Relaxed structures from a DFT study of interstitial C near the interface of SiO2 on the polar faces of 4H-SiC

They can include metastable forms and reference structures, such as a clean host or a free molecule. Learned potentials proposed many of the starting structures, and made any amorphous part.

A periodic cell (C92H8O63Si120, charge -2), relaxed in HSE06:
283
Lattice="11.0972 0 0 -0.4268 11.089 0 -0.8096 0.6209 25.9901" pbc="T T T"
C 4.051 4.606 0.474
C 0.942 5.314 0.747
C 6.132 6.883 0.727
C 3.143 7.644 0.661
C 8.258 9.083 0.716
C 10.844 0.155 0.806
C 7.923 1.08 0.756
C 1.851 2.397 0.824
C 9.978 3.079 0.816
C 6.995 3.888 0.802
C 9.151 6.091 0.826
C 0.157 8.307 0.839
C 5.288 9.821 0.83
C 2.285 10.552 0.848
C 4.828 1.627 0.861
Si 2.741 5.857 1.145
Si 3.586 2.9 1.294
Si 5.704 5.132 1.284
Si 7.828 7.361 1.349
Si 6.993 10.359 1.289
Si 1.473 0.649 1.412
Si 6.52 2.166 1.38
Si 0.576 3.589 1.412
Si 8.695 4.334 1.403
Si 4.846 8.105 1.359
Si 1.874 8.865 1.367
Si 9.969 9.54 1.383
Si 3.974 11.028 1.398
Si 9.607 1.384 1.51
Si -0.251 6.606 1.452
C 2.724 5.844 3.135
C 3.571 2.921 3.238
C 5.695 5.12 3.206
C 7.849 7.339 3.246
C 7.006 10.329 3.22
C 1.439 0.685 3.313
C 6.555 2.163 3.278
C 0.582 3.626 3.297
C 8.699 4.371 3.283
C -0.253 6.581 3.312
C 4.848 8.076 3.252
C 1.873 8.798 3.28
C 9.976 9.54 3.28
C 4.001 11.013 3.325
C 9.57 1.405 3.356
Si 2.306 4.138 3.849
Si 4.417 6.345 3.828
Si 6.56 8.587 3.842
Si 6.127 0.433 3.878
Si 3.161 1.178 3.881
Si 0.184 1.905 3.937
Si 8.259 2.643 3.899
Si 5.27 3.397 3.858
Si 10.409 4.855 3.902
Si 7.402 5.61 3.852
Si 1.472 7.075 3.859
Si 9.556 7.822 3.891
Si 3.571 9.306 3.899
Si 0.6 10.037 3.894
Si 8.698 10.765 3.906
C 4.426 6.344 5.746
C 6.149 0.422 5.784
C 3.159 1.178 5.797
C 0.173 1.907 5.821
C 8.271 2.64 5.79
C 5.287 3.389 5.77
C 2.31 4.137 5.768
C 10.412 4.857 5.789
C 7.414 5.605 5.757
C 1.467 7.071 5.768
C 9.56 7.815 5.785
C 6.565 8.572 5.753
C 3.581 9.296 5.801
C 0.598 10.034 5.801
C 8.701 10.762 5.797
Si 1.458 0.675 6.411
Si 9.554 1.403 6.391
Si 6.56 2.143 6.384
Si 3.586 2.899 6.395
Si 0.611 3.637 6.391
Si 8.699 4.368 6.375
Si 5.703 5.116 6.365
Si 2.736 5.848 6.394
Si -0.241 6.584 6.374
Si 7.84 7.335 6.363
Si 4.86 8.067 6.379
Si 1.882 8.797 6.399
Si 9.988 9.539 6.403
Si 6.992 10.285 6.401
Si 4.013 11.027 6.397
C 7.844 7.336 8.248
C 1.459 0.674 8.31
C 9.556 1.394 8.272
C 6.562 2.13 8.275
C 3.594 2.891 8.304
C 0.624 3.633 8.276
C 8.71 4.362 8.264
C 5.708 5.116 8.258
C 2.742 5.847 8.299
C -0.232 6.586 8.259
C 4.871 8.065 8.283
C 1.886 8.798 8.298
C 9.992 9.539 8.296
C 6.997 10.282 8.302
C 4.017 11.023 8.305
Si 6.973 3.861 8.84
Si 9.145 6.119 8.828
Si 7.855 0.921 8.919
Si 4.864 1.655 8.943
Si 1.891 2.405 8.93
Si 10.021 3.109 8.853
Si 4.016 4.612 8.924
Si 1.035 5.351 8.916
Si 6.148 6.833 8.892
Si 3.172 7.569 8.922
Si 0.179 8.304 8.905
Si 8.279 9.049 8.906
Si 5.291 9.786 8.925
Si 2.314 10.525 8.919
Si -0.683 11.27 8.912
C 10.04 3.093 10.718
C 6.971 3.847 10.694
C 9.15 6.121 10.68
C 7.866 0.922 10.834
C 1.895 2.411 10.84
C 4.026 4.61 10.835
C 1.04 5.344 10.83
C 6.156 6.829 10.791
C 3.182 7.567 10.832
C 0.18 8.294 10.799
C 8.283 9.044 10.805
C 5.298 9.783 10.833
C 2.315 10.524 10.811
C -0.682 11.274 10.808
C 4.867 1.651 10.877
Si 8.72 4.354 11.092
Si 1.461 0.674 11.407
Si 5.76 5.092 11.389
Si -0.27 6.561 11.399
Si 7.871 7.298 11.388
Si 1.884 8.798 11.417
Si 10.001 9.542 11.396
Si 7.009 10.279 11.44
Si 9.575 1.426 11.456
Si 6.594 2.163 11.451
Si 3.589 2.901 11.503
Si 0.592 3.622 11.459
Si 2.753 5.844 11.459
Si 4.893 8.058 11.461
Si 4.011 10.998 11.477
C 8.732 4.335 12.817
C 1.472 0.673 13.265
C 5.812 5.076 13.268
C -0.292 6.528 13.302
C 7.895 7.264 13.286
C 1.87 8.792 13.291
C 10.009 9.555 13.267
C 7.015 10.276 13.33
C 9.578 1.451 13.437
C 6.615 2.173 13.384
C 0.557 3.624 13.416
C 2.777 5.856 13.368
C 4.918 8.048 13.401
C 4.015 10.976 13.398
C 3.575 2.918 13.468
Si 10.186 4.789 13.845
Si 7.631 5.432 13.79
Si 9.589 7.811 13.845
Si 8.349 2.878 13.875
Si 4.552 6.292 13.921
Si 1.414 7.069 13.898
Si 0.613 10.041 13.882
Si 8.723 10.772 13.929
Si 6.164 0.424 13.965
Si 3.158 1.14 13.96
Si 0.226 1.868 13.989
Si 5.344 3.409 13.958
Si 2.241 4.192 14.049
Si 6.66 8.523 13.959
Si 3.555 9.209 14.013
C 8.712 4.405 15.133
H 1.251 7.143 15.347
O 4.803 6.147 15.547
O 9.536 7.939 15.476
O 0.667 10.204 15.527
O 6.057 0.428 15.58
O 2.961 1.007 15.589
O 0.452 1.652 15.645
O 5.521 3.619 15.586
O 6.993 8.558 15.589
O 3.337 8.919 15.621
O 8.732 10.509 15.559
O 1.992 4.47 15.668
Si 8.487 9 16.126
Si 1.54 0.526 16.222
H 8.693 4.446 16.217
Si 5.197 4.901 16.517
H 10.444 1.827 16.975
Si 6.236 0.746 17.141
Si 2.415 5.117 17.103
O 2.471 6.732 17.074
Si 3.14 8.213 17.076
O 7.473 1.773 17.278
O 3.894 4.549 17.398
O 4.908 1.465 17.735
O 6.28 5.255 17.651
O 4.621 8.134 17.696
O 8.756 8.948 17.69
O 10.064 1.611 17.835
O 1.248 11.461 17.818
O 6.089 10.403 17.857
O 2.197 9.094 18.034
Si 8.653 2.183 18.309
O 1.539 4.584 18.346
O 8.729 3.806 18.445
Si 5.59 9.047 18.602
O 8.967 6.489 18.695
Si 8.404 7.99 18.941
Si 1.536 10.272 18.92
O 6.795 8.07 19.044
Si 4.581 2.183 19.16
O 3.035 2.62 19.301
Si 5.903 4.998 19.251
O 5.535 3.44 19.414
Si 8.724 5.071 19.459
O 0.135 9.831 19.556
O 8.28 1.467 19.696
Si 1.921 3.716 19.687
H 4.843 5.883 19.723
O 4.776 9.486 19.896
O 7.251 5.217 20.112
O 0.563 3.003 20.188
O 2.507 10.638 20.17
O 4.987 1.084 20.251
O 9.054 8.598 20.267
O 9.819 4.835 20.604
Si 4.064 10.701 20.675
Si -0.917 9.644 20.767
O 2.441 4.687 20.896
O 9.482 11.033 21.144
Si 8.815 1.123 21.178
Si -0.482 3.594 21.291
O 9.566 2.459 21.706
O 1.04 6.715 21.776
O 7.535 0.669 22.023
O -0.211 9.013 22.061
Si 1.651 5.274 22.205
O 4.657 10.531 22.165
O 0.413 4.234 22.484
Si 0.212 7.655 22.808
Si 5.748 11.526 22.887
O 5.444 1.827 23.109
O 2.744 1.413 23.239
O 9.972 6.82 23.242
O 2.472 5.569 23.555
O 4.193 3.822 23.789
Si 4.031 2.203 23.865
O 8.787 4.502 24.139
O 1.145 7.986 24.074
O 9.686 2.08 24.344
O 5.065 6.072 24.331
O 3.902 8.258 24.31
O 6.627 8.393 24.322
O 6.227 10.852 24.276
O 2.366 10.222 24.404
O 8.804 10.448 24.396
Si 3.711 5.145 24.537
Si 9.556 5.908 24.509
O 0.183 11.628 24.453
Si 2.279 0.65 24.81
Si 5.283 7.599 24.85
Si 2.416 8.698 24.813
Si 7.335 9.812 24.847
Si 10.189 0.639 24.927
Si 8.737 3.155 25.084
O -0.141 5.691 25.327
O 7.369 2.214 25.375
O 8.511 6.797 25.379
C 3.613 1.75 25.491
H 0.996 3.02 25.718
H 6.216 4.48 25.698
H -0.654 8.896 25.735
H 4.406 10.488 25.732

A periodic cell (C183H16O126Si240, charge +2), relaxed in HSE06:
565
Lattice="10.6704 11.089 0 -11.524 11.089 0 -0.8096 0.6209 25.9901" pbc="T T T"
C 4.057 4.64 0.501
C 3.627 15.733 0.506
C -7.932 7.629 0.632
C 3.16 7.634 0.621
C 5.456 9.864 0.625
C -6.598 12.724 0.65
C 4.519 12.729 0.626
C 0.958 5.307 0.719
C -4.946 6.867 0.703
C 6.164 6.877 0.694
C -2.831 9.038 0.703
C 2.319 10.553 0.728
C -3.571 12.144 0.74
C 1.461 13.474 0.749
C 0.532 16.396 0.729
C 1.882 2.389 0.772
C -1.085 3.063 0.811
C -1.92 6.078 0.808
C 0.175 8.296 0.799
C 8.31 9.016 0.761
C -5.799 9.821 0.785
C -8.788 10.564 0.768
C -0.68 11.211 0.764
C 10.419 11.21 0.788
C 7.557 12.139 0.76
C -1.518 14.147 0.797
C -4.496 14.986 0.779
C 6.606 14.983 0.777
C -2.345 17.166 0.812
C -0.235 19.379 0.817
Si 2.74 5.838 1.179
Si -7.899 13.983 1.243
Si 3.193 14.008 1.234
Si 2.316 16.951 1.179
Si 4.856 8.035 1.323
Si -6.224 8.091 1.338
Si 1.875 8.82 1.349
Si -4.072 10.332 1.278
Si 4.003 11.071 1.327
Si -5.794 16.208 1.301
Si 5.306 16.228 1.297
Si 0.608 3.588 1.403
Si -2.364 4.335 1.404
Si -0.235 6.591 1.44
Si -3.251 7.331 1.355
Si -1.127 9.508 1.377
Si 7.143 10.35 1.36
Si -7.067 11.045 1.369
Si -10.057 11.76 1.401
Si 1.021 11.76 1.374
Si -4.937 13.267 1.361
Si 6.181 13.277 1.361
Si 0.174 14.673 1.388
Si -2.789 15.411 1.398
Si -3.661 18.391 1.397
Si 1.477 19.911 1.359
Si -1.495 20.595 1.419
Si -1.446 1.387 1.533
Si -1.9 12.462 1.505
Si -0.652 17.676 1.453
C 2.75 5.849 3.118
C 2.321 16.935 3.124
C -3.224 7.325 3.233
C -6.221 8.076 3.218
C 4.886 8.101 3.18
C 1.904 8.81 3.223
C -4.066 10.318 3.192
C 7.047 10.315 3.219
C -7.064 11.04 3.245
C 4.057 11.024 3.192
C 1.047 11.757 3.246
C -4.933 13.247 3.24
C 6.17 13.244 3.235
C -7.903 13.993 3.164
C 3.198 13.989 3.151
C -5.796 16.209 3.191
C 5.3 16.204 3.193
C 1.481 19.897 3.241
C 0.62 3.616 3.272
C -2.363 4.364 3.268
C -0.223 6.577 3.288
C -1.1 9.526 3.254
C -10.054 11.763 3.272
C -1.922 12.48 3.334
C 0.193 14.699 3.26
C -2.789 15.452 3.264
C -0.65 17.664 3.298
C -3.649 18.41 3.253
C -1.515 20.615 3.28
C 9.181 12.485 3.354
Si 2.343 4.128 3.83
Si 4.446 6.342 3.815
Si -4.508 8.577 3.839
Si 2.759 12.272 3.839
Si -6.216 14.478 3.85
Si 4.883 14.485 3.845
Si 1.913 15.219 3.822
Si 4.02 17.435 3.826
Si 0.219 1.904 3.939
Si -0.653 4.851 3.9
Si -3.662 5.604 3.86
Si 1.491 7.075 3.852
Si -1.52 7.81 3.89
Si 6.6 8.572 3.852
Si -7.487 9.31 3.873
Si 3.599 9.313 3.857
Si 0.612 10.03 3.878
Si -2.375 10.754 3.901
Si 8.748 10.761 3.929
Si -5.355 11.522 3.867
Si 5.75 11.53 3.866
Si -8.335 12.272 3.866
Si -0.217 12.987 3.92
Si -3.227 13.724 3.895
Si 7.874 13.733 3.903
Si -1.078 15.933 3.898
Si -4.085 16.68 3.868
Si 1.073 18.164 3.861
Si -1.934 18.894 3.909
Si 0.205 21.12 3.9
C 2.346 4.131 5.732
C -3.656 5.6 5.744
C 4.455 6.356 5.712
C 1.494 7.078 5.739
C -4.508 8.57 5.733
C 6.588 8.569 5.734
C 3.61 9.309 5.742
C 5.743 11.508 5.745
C 2.765 12.259 5.737
C -6.211 14.476 5.742
C 4.887 14.472 5.737
C 1.919 15.215 5.727
C -4.082 16.687 5.747
C 4.026 17.435 5.724
C 1.068 18.164 5.748
C 0.204 1.902 5.803
C -0.654 4.854 5.771
C -1.513 7.811 5.766
C -7.489 9.307 5.761
C 0.622 10.032 5.765
C -2.374 10.757 5.776
C 8.727 10.758 5.791
C -5.354 11.51 5.753
C -8.338 12.267 5.762
C -0.222 12.987 5.788
C -3.227 13.724 5.768
C 7.87 13.725 5.773
C -1.08 15.939 5.769
C -1.938 18.899 5.778
C 0.198 21.122 5.784
Si 0.642 3.635 6.387
Si -2.37 4.367 6.377
Si 2.763 5.85 6.381
Si -0.217 6.583 6.372
Si -3.234 7.332 6.363
Si -6.211 8.07 6.373
Si 4.884 8.072 6.372
Si -9.185 8.799 6.397
Si 1.907 8.802 6.385
Si -1.088 9.534 6.398
Si -4.082 10.281 6.397
Si 7.016 10.282 6.403
Si -7.058 11.029 6.395
Si 4.038 11.028 6.388
Si -10.038 11.762 6.414
Si 1.058 11.758 6.397
Si -1.944 12.485 6.385
Si 9.155 12.491 6.397
Si -4.938 13.229 6.38
Si 6.159 13.232 6.38
Si -7.909 13.985 6.392
Si 3.189 13.983 6.381
Si 0.216 14.718 6.381
Si -2.794 15.45 6.377
Si -5.795 16.204 6.361
Si 5.303 16.205 6.361
Si 2.338 16.934 6.384
Si -0.639 17.667 6.377
Si -3.658 18.417 6.37
Si -1.508 20.622 6.413
C -2.365 4.36 8.248
C -0.209 6.586 8.242
C -3.234 7.336 8.233
C -2.792 15.449 8.247
C -5.799 16.206 8.237
C 5.3 16.202 8.238
C -0.637 17.673 8.246
C -3.662 18.426 8.236
C 0.648 3.632 8.258
C 2.762 5.846 8.272
C -6.209 8.066 8.262
C 4.887 8.068 8.259
C -9.188 8.798 8.28
C 1.91 8.801 8.27
C -1.083 9.538 8.276
C -4.082 10.283 8.283
C 7.014 10.283 8.285
C -7.061 11.024 8.286
C 4.036 11.023 8.278
C -10.042 11.762 8.295
C 1.057 11.762 8.282
C -1.945 12.483 8.252
C 9.152 12.483 8.26
C -4.942 13.219 8.256
C 6.155 13.216 8.256
C -7.909 13.978 8.283
C 3.188 13.974 8.276
C 0.221 14.719 8.253
C 2.334 16.931 8.276
C -1.51 20.627 8.287
Si -1.933 6.119 8.824
Si -1.481 14.196 8.848
Si -4.532 14.949 8.834
Si 6.566 14.949 8.835
Si -2.359 17.206 8.826
Si -1.054 3.11 8.852
Si 1.055 5.35 8.911
Si -4.931 6.833 8.888
Si -7.905 7.566 8.918
Si 3.189 7.569 8.915
Si 0.2 8.304 8.899
Si -2.799 9.049 8.902
Si -5.787 9.786 8.923
Si 5.309 9.787 8.922
Si -8.762 10.524 8.92
Si 2.334 10.525 8.913
Si -11.758 11.269 8.914
Si -0.662 11.269 8.904
Si -3.648 12.01 8.915
Si 7.449 12.01 8.919
Si -6.639 12.743 8.941
Si 4.457 12.743 8.939
Si -9.611 13.493 8.928
Si 1.485 13.492 8.921
Si -7.489 15.7 8.917
Si 3.609 15.698 8.915
Si 0.629 16.436 8.912
Si -5.36 17.923 8.889
Si -0.225 19.391 8.906
Si -3.226 20.138 8.907
C -1.042 3.094 10.707
C -1.932 6.121 10.667
C -1.469 14.183 10.704
C -4.541 14.938 10.68
C 6.558 14.936 10.681
C -2.361 17.211 10.669
C 1.054 5.343 10.815
C -4.929 6.83 10.78
C -7.902 7.567 10.818
C 3.195 7.569 10.815
C 0.197 8.296 10.785
C -2.799 9.046 10.791
C -5.786 9.784 10.822
C 5.31 9.785 10.822
C -8.768 10.524 10.803
C 2.33 10.525 10.798
C -11.764 11.275 10.799
C -0.665 11.276 10.791
C -3.644 12.013 10.82
C 7.453 12.012 10.824
C -9.614 13.5 10.828
C 1.483 13.499 10.823
C -7.484 15.699 10.818
C 3.613 15.697 10.818
C 0.627 16.431 10.815
C -5.358 17.921 10.78
C -0.231 19.384 10.79
C -3.229 20.136 10.796
C -6.643 12.74 10.864
C 4.454 12.739 10.863
Si -2.363 4.355 11.09
Si -2.791 15.444 11.089
Si -5.324 5.092 11.386
Si -0.256 6.562 11.393
Si -3.213 7.299 11.384
Si -9.198 8.799 11.418
Si 1.899 8.8 11.416
Si -1.082 9.544 11.391
Si -4.075 10.28 11.437
Si 7.02 10.282 11.442
Si -10.051 11.765 11.409
Si 1.047 11.765 11.404
Si -4.917 13.254 11.448
Si -5.752 16.183 11.386
Si -0.683 17.65 11.396
Si -3.641 18.388 11.387
Si -1.509 20.632 11.396
Si -1.509 1.427 11.456
Si 0.605 3.622 11.457
Si 2.766 5.844 11.451
Si -6.194 8.059 11.463
Si 4.901 8.061 11.463
Si -7.074 10.998 11.48
Si 4.022 10.998 11.48
Si -1.936 12.515 11.45
Si 6.179 13.253 11.45
Si -7.921 13.991 11.499
Si 3.175 13.99 11.497
Si 0.178 14.711 11.454
Si 2.339 16.932 11.452
C -2.358 4.337 12.811
C -2.784 15.425 12.81
C -5.279 5.079 13.264
C -0.284 6.53 13.29
C -3.194 7.267 13.276
C -9.218 8.793 13.289
C 1.88 8.795 13.29
C -1.079 9.557 13.257
C -4.076 10.278 13.323
C 7.018 10.28 13.33
C -10.049 11.766 13.264
C 1.05 11.766 13.259
C -5.706 16.169 13.264
C -0.712 17.618 13.293
C -3.623 18.356 13.278
C -1.508 20.645 13.262
C -1.515 1.451 13.428
C 0.563 3.624 13.407
C 2.785 5.857 13.352
C -6.176 8.052 13.401
C 4.919 8.053 13.402
C -7.077 10.978 13.4
C 4.019 10.978 13.403
C -1.941 12.54 13.423
C -4.902 13.265 13.377
C 6.194 13.264 13.38
C 0.138 14.714 13.403
C 2.359 16.945 13.354
C -7.941 14.01 13.457
C 3.156 14.009 13.456
Si -0.903 4.791 13.84
Si -3.458 5.436 13.786
Si -1.5 7.812 13.838
Si -1.33 15.88 13.839
Si -3.885 16.523 13.787
Si -1.928 18.901 13.842
Si -2.741 2.88 13.87
Si -6.541 6.295 13.918
Si 4.555 6.295 13.918
Si 1.421 7.069 13.889
Si -10.478 10.043 13.88
Si 0.618 10.045 13.878
Si -2.367 10.773 13.924
Si 8.729 10.773 13.928
Si -3.168 13.968 13.868
Si 0.995 18.158 13.891
Si 0.223 1.871 13.995
Si 2.246 4.195 14.036
Si -4.431 8.524 13.955
Si 6.663 8.523 13.956
Si -7.54 9.211 14.028
Si 3.555 9.211 14.034
Si -5.354 11.517 13.961
Si 5.74 11.519 13.969
Si -8.363 12.235 13.959
Si 2.734 12.236 13.958
Si -0.203 12.962 13.986
Si -6.175 14.502 13.956
Si 4.922 14.502 13.956
Si 1.82 15.283 14.037
C -2.377 4.406 15.127
C -2.804 15.493 15.126
H 1.263 7.14 15.337
H 0.836 18.227 15.339
O -6.306 6.151 15.547
O 4.79 6.159 15.548
O -1.553 7.94 15.467
O -10.425 10.209 15.523
O 0.673 10.214 15.522
O -1.987 19.029 15.472
O -4.101 8.557 15.584
O 6.988 8.558 15.587
O -7.768 8.927 15.643
O -2.359 10.508 15.554
O 8.732 10.509 15.559
O -5.462 11.528 15.576
O 5.619 11.541 15.59
O -8.576 12.119 15.588
O 2.525 12.12 15.589
O -0.003 12.745 15.646
O -6.014 14.715 15.585
O 5.084 14.708 15.588
O 0.416 1.649 15.656
O 1.988 4.483 15.65
O 3.331 8.931 15.655
O 1.568 15.564 15.654
Si -2.606 8.997 16.118
Si -3.04 20.086 16.119
H -2.394 4.447 16.213
Si -9.998 11.628 16.211
Si 1.099 11.635 16.208
H -2.82 15.533 16.212
Si -6.345 15.997 16.513
Si 4.755 15.993 16.514
H -0.726 1.71 17.145
Si 2.393 5.128 17.087
O 2.435 6.743 17.091
Si -8.016 8.232 17.101
Si 3.058 8.24 17.111
Si -5.308 11.827 17.14
H -1.133 12.846 17.085
Si 1.974 16.213 17.09
O 2.017 17.826 17.086
Si 5.77 11.824 17.156
O -4.079 12.853 17.324
O 6.987 12.861 17.357
O 3.452 15.644 17.404
O -7.652 15.653 17.399
O -4.832 5.262 17.654
O -2.34 8.933 17.686
O -6.641 12.535 17.743
O -5.265 16.359 17.652
O -2.786 20.024 17.689
O -6.561 8.171 17.786
O 4.496 8.2 17.84
O -9.882 11.485 17.812
O 1.216 11.495 17.813
O 4.44 12.503 17.806
O -5.031 10.395 17.855
O 6.059 10.392 17.869
O -1.509 12.627 17.946
O -1.124 1.501 18
O -9.011 9.087 18.049
O 2.046 9.088 18.054
O 1.498 4.578 18.319
O 1.084 15.666 18.327
Si -2.922 13.231 18.382
Si 8.145 13.235 18.41
O -2.395 3.762 18.534
O -2.819 14.852 18.516
Si -5.522 9.059 18.629
O -2.151 6.468 18.719
Si 5.574 9.062 18.652
O -2.589 17.552 18.703
Si -2.709 7.979 18.929
Si -9.616 10.307 18.919
Si 1.458 10.317 18.919
Si -3.143 19.057 18.925
O -4.317 8.065 19.041
Si -6.98 13.292 19.136
O -4.754 19.148 19.051
Si -5.232 5.035 19.245
Si 4.118 13.306 19.176
Si -5.663 16.114 19.243
O -8.545 13.675 19.266
O 2.561 13.69 19.319
O -6.059 14.563 19.413
O 5.058 14.565 19.43
Si -2.418 5.067 19.495
Si -2.846 16.148 19.483
Si 1.878 3.693 19.633
O -0.356 21.083 19.636
O 0.071 10.033 19.68
Si 1.45 14.803 19.658
H -6.71 17.013 19.72
H 4.382 17.013 19.716
O -3.351 12.528 19.777
O 7.693 12.552 19.823
O -6.241 9.545 19.977
O 4.909 9.577 20.033
O -3.893 5.228 20.137
O 2.519 10.649 20.137
O -4.32 16.308 20.13
O 0.518 2.999 20.18
O -8.595 10.645 20.151
O 0.097 14.098 20.197
O -2.043 8.583 20.259
O -6.576 12.242 20.287
O -2.48 19.662 20.257
O 4.524 12.273 20.369
O -1.336 4.833 20.667
Si -7.046 10.751 20.657
Si 4.045 10.763 20.656
O -1.758 15.935 20.652
Si -1.014 9.683 20.822
Si -1.424 20.752 20.788
O 2.433 4.634 20.865
O 1.993 15.756 20.885
Si -0.514 3.587 21.288
O -1.861 10.962 21.331
O 9.255 10.954 21.295
Si -2.86 12.242 21.279
Si 8.286 12.232 21.274
Si -0.955 14.683 21.291
O 1.038 6.668 21.741
O -1.988 13.538 21.735
O -1.545 2.435 21.754
O 0.591 17.792 21.756
O -0.244 8.992 22.081
O -0.674 20.115 22.074
Si 1.652 5.222 22.157
O -6.584 10.658 22.21
O -4.186 12.023 22.207
Si 1.2 16.347 22.172
O 4.497 10.688 22.258
O 6.98 11.938 22.288
O 0.415 4.196 22.488
O -0.031 15.31 22.493
Si 0.161 7.588 22.735
Si -0.247 18.734 22.763
Si 5.569 11.654 22.958
Si -5.491 11.52 23.05
O -1.16 6.757 23.195
O -1.584 17.915 23.226
O 2.536 5.486 23.492
O 2.068 16.634 23.513
O -6.34 12.638 23.825
O 4.847 12.79 23.788
O -2.31 4.466 24.138
O 1.107 7.798 24.052
O -2.749 15.596 24.146
O 0.7 19.019 24.051
O -7.39 14.787 24.244
O 3.597 14.818 24.202
O -6.04 5.999 24.32
O -7.178 8.189 24.282
O 3.912 8.248 24.301
O -4.434 8.256 24.292
O 6.595 8.377 24.269
O 2.192 10.034 24.268
O -8.739 10.125 24.342
O 8.536 10.528 24.333
O -4.948 10.663 24.3
O -0.045 11.341 24.312
O 2.277 12.576 24.325
O -1.817 13.158 24.329
O -6.476 17.115 24.293
O -1.306 2.078 24.352
O -2.404 10.396 24.352
O -11.147 11.204 24.371
O -8.938 12.683 24.388
Si -1.533 5.877 24.486
O 5.902 10.712 24.544
Si -1.972 17.004 24.49
H 3.895 10.619 24.573
Si -7.856 16.252 24.602
Si 3.215 16.307 24.606
Si 3.637 13.343 24.737
Si -5.791 7.525 24.826
Si 5.286 7.524 24.824
Si 2.359 8.503 24.757
Si -8.672 8.571 24.771
Si -3.8 9.685 24.84
Si -7.465 13.283 24.753
Si -9.627 11.322 24.917
Si 1.439 11.312 24.877
Si -1.514 11.668 24.892
Si 9.614 11.676 24.925
Si 7.34 9.655 24.953
Si -2.292 3.141 25.086
Si -2.768 14.242 25.068
C 4.742 10.586 25.245
O -0.129 5.648 25.309
O -0.57 16.791 25.312
O -2.552 6.781 25.367
O 7.056 13.185 25.368
O -4.112 13.258 25.357
O -3.017 17.916 25.365
H 0.559 14.114 25.645
H 0.991 3.017 25.669
H -4.84 4.516 25.672
H -0.663 8.87 25.695
H -6.638 10.454 25.683
H -5.278 15.585 25.676
H -1.058 19.961 25.712
